Relaxed structures: ScSi on InAlAs2(001)

The contact is strained to fit the semiconductor's face, in one or more orientations, and the learned potential PET-MAD chose the terminations. DFT then relaxed each cell, with the semiconductor's middle held.

A periodic cell with two interfaces (Al16As38In16Sc31Si20), relaxed in r2SCAN:
121
Lattice="8.3112 0 0 0 8.3112 0 -4.1456 -0.0502 38.4504" pbc="T T T"
As 2.078 0 0
As 6.233 0 0
As 2.078 4.156 0
As 6.233 4.156 0
In 2.078 2.078 1.603
In 6.233 2.078 1.603
In 2.078 6.233 1.603
In 6.233 6.233 1.603
As 0 2.078 3.206
As 4.156 2.078 3.206
As 0 6.233 3.206
As 4.156 6.233 3.206
Al 0 0 4.554
Al 4.156 0 4.554
Al 0 4.156 4.554
Al 4.156 4.156 4.554
As 6.234 -0.003 5.908
As 2.078 4.152 5.857
As 6.234 4.152 5.939
As 2.078 -0.004 5.95
In 2.19 2.139 7.508
In 6.429 2.059 7.535
In 1.966 6.164 7.509
In 6.037 6.244 7.534
As 4.315 1.716 9.055
As -0.16 6.579 9.056
As 0.179 2.416 9.202
As 3.978 5.88 9.201
Al 0.72 0.262 10.366
Al 3.437 8.031 10.366
Al 4.279 3.651 10.501
Al -0.125 4.642 10.501
As 6.233 4.142 12.095
As 2.937 2.541 12.405
As 1.219 5.743 12.404
As -0.434 0.782 12.492
As 4.59 7.501 12.492
Sc 2.078 -0.014 12.988
Sc 5.424 1.65 13.039
Sc -1.268 6.634 13.039
Sc 0.45 3.234 13.084
Sc 3.706 5.05 13.085
Sc 6.233 4.141 15.144
Sc -0.409 0.801 15.211
Sc 2.928 2.498 15.194
Sc 1.227 5.783 15.194
Sc 4.564 7.481 15.211
Si 2.078 -0.015 15.795
Si 5.406 1.659 15.802
Si 0.414 3.3 15.816
Si 3.741 4.981 15.816
Si -1.25 6.622 15.802
Si 3.737 0.82 17.379
Si -1.248 2.479 17.389
Si 2.078 4.14 17.388
Si 5.403 5.802 17.388
Si 0.418 7.46 17.379
Sc 6.234 -0.016 18.043
Sc 1.248 1.648 18.046
Sc 4.571 3.312 18.042
Sc -0.416 4.969 18.043
Sc 2.907 6.633 18.046
Sc 3.739 0.811 20.177
Sc -1.244 2.477 20.173
Sc 2.077 4.141 20.185
Sc 5.398 5.802 20.172
Sc 0.416 7.469 20.177
Si -2.077 -0.017 20.829
Si 1.251 1.643 20.837
Si 4.573 3.299 20.828
Si -0.42 4.983 20.829
Si 2.903 6.636 20.836
Si -0.413 0.801 22.406
Si 2.914 2.469 22.418
Si -2.08 4.141 22.394
Si 1.24 5.813 22.421
Si 4.57 7.475 22.404
Sc 5.42 1.644 23.04
Sc 0.402 3.302 22.997
Sc 3.75 4.978 23.001
Sc -1.266 6.634 23.049
Sc 2.079 -0.015 23.063
Sc -0.382 0.828 25.204
Sc -2.083 4.141 25.175
Sc 4.539 7.454 25.197
Sc 2.91 2.464 25.255
Sc 1.245 5.824 25.255
As 0.407 3.331 25.698
As 3.755 4.954 25.704
As 5.384 1.571 25.837
As 2.077 -0.014 25.901
As -1.241 6.714 25.883
In -1.461 2.831 27.843
In -2.614 5.383 27.896
In 2.374 2.233 28.101
In 1.826 5.987 28.089
Sc -2.025 -0.026 28.557
As 4.51 1.871 29.752
As 0.175 1.996 29.773
As 4.007 6.198 29.77
As -0.31 6.321 29.76
Al 4.223 4.012 31.111
Al -0.039 4.178 31.117
Al -0.008 8.25 31.226
Al 4.185 8.262 31.216
As -2.066 4.104 32.538
As 2.092 4.103 32.467
As 2.09 8.259 32.54
As -2.069 8.26 32.597
In -2.068 2.028 34.152
In 2.088 2.028 34.152
In -2.068 6.183 34.152
In 2.088 6.183 34.152
As 0.01 2.028 35.755
As 4.166 2.028 35.755
As 0.01 6.183 35.755
As 4.166 6.183 35.755
Al 0.01 4.105 37.103
Al 4.166 4.105 37.103
Al 0.01 8.261 37.103
Al 4.166 8.261 37.103
